Relaxed structures: Fm-3m KCl(100) on I4/mmm OsAl2(001)

5 cells of KCl(100) on 10 of OsAl2(001), with [031] along [3-10]; the film is strained by +0.9% and +0.9% in the plane and +0.0% along its normal. The learned potential PET-MAD placed the film on the substrate, for up to three pairs of terminations. DFT then relaxed up to 6 Å on each side of the interface, with the rest of the substrate held and the rest of the film rigid, and the same atoms of each slab alone.

The interface (120 Al, 30 Cl, 30 K and 60 Os atoms), relaxed in r2SCAN+rVV10:
240
Lattice="3.1491 9.4473 0 -9.4473 3.1491 0 0 0 56" pbc="T T F"
Al -9.442 3.151 7.114
Al -6.293 3.151 7.114
Al -3.144 3.151 7.114
Al 0.006 3.151 7.114
Al -6.293 6.3 7.114
Al -3.144 6.3 7.114
Al 0.006 6.3 7.114
Al -6.293 9.449 7.114
Al -3.144 9.449 7.114
Al 0.006 9.449 7.114
Os -4.719 1.575 8.429
Os -1.569 1.575 8.429
Os -7.868 4.724 8.429
Os -4.719 4.724 8.429
Os -1.569 4.724 8.429
Os -7.868 7.873 8.429
Os -4.718 7.873 8.429
Os -1.569 7.873 8.429
Os 1.58 7.873 8.429
Os -4.718 11.022 8.429
Al -9.444 3.15 9.75
Al -6.295 3.15 9.75
Al -3.146 3.15 9.75
Al 0.004 3.15 9.75
Al -6.295 6.299 9.75
Al -3.146 6.299 9.75
Al 0.004 6.299 9.75
Al -6.295 9.448 9.75
Al -3.146 9.448 9.75
Al 0.004 9.448 9.75
Al -4.722 1.575 11.229
Al -1.573 1.575 11.229
Al -7.871 4.725 11.229
Al -4.722 4.724 11.229
Al -1.573 4.724 11.229
Al -7.871 7.874 11.229
Al -4.722 7.874 11.229
Al -1.573 7.874 11.229
Al 1.576 7.874 11.229
Al -4.722 11.023 11.229
Os 0 0 12.534
Os -6.298 3.149 12.534
Os -3.149 3.149 12.534
Os 0 3.149 12.534
Os -6.298 6.298 12.534
Os -3.149 6.298 12.534
Os 0 6.298 12.534
Os -6.298 9.447 12.534
Os -3.149 9.447 12.534
Os 0 9.447 12.534
Al -4.724 1.575 13.871
Al -1.575 1.575 13.871
Al -7.873 4.724 13.871
Al -4.724 4.724 13.871
Al -1.575 4.724 13.871
Al 1.575 4.724 13.871
Al -4.724 7.873 13.871
Al -1.575 7.873 13.871
Al 1.575 7.873 13.871
Al -4.724 11.022 13.871
Al 0 0 15.34
Al -6.298 3.149 15.34
Al -3.149 3.149 15.34
Al 0 3.149 15.34
Al -6.298 6.298 15.34
Al -3.149 6.298 15.34
Al 0 6.298 15.34
Al -6.298 9.447 15.34
Al -3.149 9.447 15.34
Al 0 9.447 15.34
Os -4.724 1.575 16.677
Os -1.575 1.575 16.677
Os -7.873 4.724 16.677
Os -4.724 4.724 16.677
Os -1.575 4.724 16.677
Os 1.575 4.724 16.677
Os -4.724 7.873 16.677
Os -1.575 7.873 16.677
Os 1.575 7.873 16.677
Os -4.724 11.022 16.677
Al 0 0 18.014
Al -6.298 3.149 18.014
Al -3.149 3.149 18.014
Al 0 3.149 18.014
Al -6.298 6.298 18.014
Al -3.149 6.298 18.014
Al 0 6.298 18.014
Al -6.298 9.447 18.014
Al -3.149 9.447 18.014
Al 0 9.447 18.014
Al -4.724 1.575 19.482
Al -1.575 1.575 19.482
Al -7.873 4.724 19.482
Al -4.724 4.724 19.482
Al -1.575 4.724 19.482
Al 1.575 4.724 19.482
Al -4.724 7.873 19.482
Al -1.575 7.873 19.482
Al 1.575 7.873 19.482
Al -4.724 11.022 19.482
Os 0 0 20.819
Os -6.298 3.149 20.819
Os -3.149 3.149 20.819
Os 0 3.149 20.819
Os -6.298 6.298 20.819
Os -3.149 6.298 20.819
Os 0 6.298 20.819
Os -6.298 9.447 20.819
Os -3.149 9.447 20.819
Os 0 9.447 20.819
Al -4.724 1.575 22.156
Al -1.575 1.575 22.156
Al -7.873 4.724 22.156
Al -4.724 4.724 22.156
Al -1.575 4.724 22.156
Al 1.575 4.724 22.156
Al -4.724 7.873 22.156
Al -1.575 7.873 22.156
Al 1.575 7.873 22.156
Al -4.724 11.022 22.156
Al 0 0 23.625
Al -6.298 3.149 23.625
Al -3.149 3.149 23.625
Al 0 3.149 23.625
Al -6.298 6.298 23.625
Al -3.149 6.298 23.625
Al 0 6.298 23.625
Al -6.298 9.447 23.625
Al -3.149 9.447 23.625
Al 0 9.447 23.625
Os -4.724 1.575 24.962
Os -1.575 1.575 24.962
Os -7.873 4.724 24.962
Os -4.724 4.724 24.962
Os -1.575 4.724 24.962
Os 1.575 4.724 24.962
Os -4.724 7.873 24.962
Os -1.575 7.873 24.962
Os 1.575 7.873 24.962
Os -4.724 11.022 24.962
Al -6.313 3.129 26.3
Al -3.141 3.131 26.298
Al 0.011 3.137 26.302
Al -6.313 6.293 26.301
Al -3.152 6.302 26.292
Al 0.018 6.312 26.3
Al 0.018 9.443 26.302
Al -6.303 9.468 26.298
Al -3.16 9.461 26.303
Al -6.298 12.58 26.29
Al -4.74 4.702 27.718
Al -1.557 4.72 27.719
Al -4.745 7.898 27.74
Al -1.561 7.89 27.739
Al -1.55 1.54 27.787
Al -7.891 4.684 27.784
Al -7.865 7.893 27.765
Al 1.601 7.883 27.837
Al -4.749 11.03 27.835
Al -1.574 11.009 27.765
Os -3.137 3.157 29.009
Os 0.005 3.152 29.049
Os -6.299 6.286 29.007
Os -3.158 6.29 28.957
Os -6.282 3.14 29.098
Os -0.017 6.296 29.062
Os -3.147 9.435 29.065
Os 0.003 9.444 29.108
Os -6.297 9.437 29.16
Os -6.294 12.589 29.236
Al -4.702 1.587 30.412
Al -1.622 1.631 30.433
Al -1.631 4.73 30.365
Al -7.826 4.784 30.43
Al -4.689 4.785 30.365
Al -7.88 7.827 30.416
Al -4.67 7.801 30.378
Al -1.615 7.813 30.375
Al 1.524 7.803 30.557
Al -4.648 10.981 30.554
Cl 1.285 7.366 33.084
Cl -4.175 10.882 33.091
K -1.389 9.073 33.542
K -0.093 0.331 33.563
K -5.058 3.937 33.615
K -0.653 4.569 33.595
K -5.789 8.241 33.561
Cl -2.582 2.066 33.739
Cl -7.589 5.77 33.744
Cl -3.156 6.503 33.798
K 1.189 7.083 36.634
K -3.855 10.806 36.644
Cl -0.043 0.079 36.689
K -2.54 2.021 36.738
Cl -5.112 3.835 36.717
Cl -0.631 4.556 36.708
K -7.598 5.765 36.746
K -3.214 6.398 36.749
Cl -5.757 8.343 36.676
Cl -1.321 8.958 36.671
K -0.053 0.109 39.809
Cl -2.572 1.998 39.809
K -5.091 3.888 39.809
K -0.682 4.517 39.809
Cl -7.611 5.777 39.809
Cl -3.202 6.407 39.809
Cl 1.207 7.037 39.809
K -5.721 8.296 39.809
K -1.312 8.926 39.809
Cl -3.832 10.816 39.809
Cl -0.053 0.109 42.931
K -2.572 1.998 42.931
Cl -5.091 3.888 42.931
Cl -0.682 4.517 42.931
K -7.611 5.777 42.931
K -3.202 6.407 42.931
K 1.207 7.037 42.931
Cl -5.721 8.296 42.931
Cl -1.312 8.926 42.931
K -3.832 10.816 42.931
K -0.041 0.116 46.055
Cl -2.577 1.996 46.053
K -5.08 3.895 46.055
K -0.671 4.524 46.055
Cl -7.616 5.774 46.053
Cl -3.207 6.404 46.053
Cl 1.202 7.034 46.053
K -5.71 8.303 46.055
K -1.301 8.933 46.055
Cl -3.837 10.813 46.053
Cl -0.053 0.105 49.17
K -2.571 1.997 49.152
Cl -5.092 3.884 49.17
Cl -0.683 4.513 49.17
K -7.61 5.776 49.152
K -3.201 6.405 49.152
K 1.208 7.035 49.152
Cl -5.722 8.292 49.17
Cl -1.313 8.922 49.17
K -3.831 10.814 49.152

The strained slab of Fm-3m KCl(100) alone (30 Cl and 30 K atoms), relaxed in r2SCAN+rVV10:
60
Lattice="3.1491 9.4473 0 -9.4473 3.1491 0 0 0 28.8" pbc="T T F"
K -0.023 0.024 6.627
Cl -2.543 1.911 6.608
K -5.057 3.8 6.633
K -0.647 4.434 6.634
Cl -7.582 5.694 6.608
Cl -3.172 6.322 6.604
Cl 1.239 6.951 6.608
K -5.692 8.21 6.633
K -1.283 8.844 6.634
Cl -3.801 10.733 6.607
Cl -0.019 0.024 9.715
K -2.534 1.916 9.716
Cl -5.057 3.805 9.719
Cl -0.65 4.433 9.719
K -7.573 5.69 9.716
K -3.165 6.323 9.715
K 1.243 6.955 9.716
Cl -5.685 8.212 9.718
Cl -1.278 8.841 9.719
K -3.797 10.73 9.715
K -0.018 0.027 12.835
Cl -2.538 1.916 12.835
K -5.057 3.806 12.835
K -0.648 4.436 12.835
Cl -7.576 5.695 12.835
Cl -3.167 6.325 12.835
Cl 1.241 6.955 12.835
K -5.687 8.214 12.835
K -1.278 8.844 12.835
Cl -3.797 10.734 12.835
Cl -0.018 0.027 15.957
K -2.538 1.916 15.957
Cl -5.057 3.806 15.957
Cl -0.648 4.436 15.957
K -7.576 5.695 15.957
K -3.167 6.325 15.957
K 1.241 6.955 15.957
Cl -5.687 8.214 15.957
Cl -1.278 8.844 15.957
K -3.797 10.734 15.957
K -0.007 0.034 19.081
Cl -2.543 1.914 19.079
K -5.046 3.813 19.081
K -0.637 4.443 19.081
Cl -7.581 5.693 19.079
Cl -3.173 6.323 19.079
Cl 1.236 6.952 19.079
K -5.675 8.222 19.081
K -1.267 8.851 19.081
Cl -3.803 10.731 19.079
Cl -0.019 0.023 22.196
K -2.537 1.915 22.178
Cl -5.058 3.802 22.196
Cl -0.649 4.432 22.196
K -7.575 5.694 22.178
K -3.167 6.324 22.178
K 1.242 6.954 22.178
Cl -5.687 8.211 22.196
Cl -1.279 8.84 22.196
K -3.797 10.732 22.178
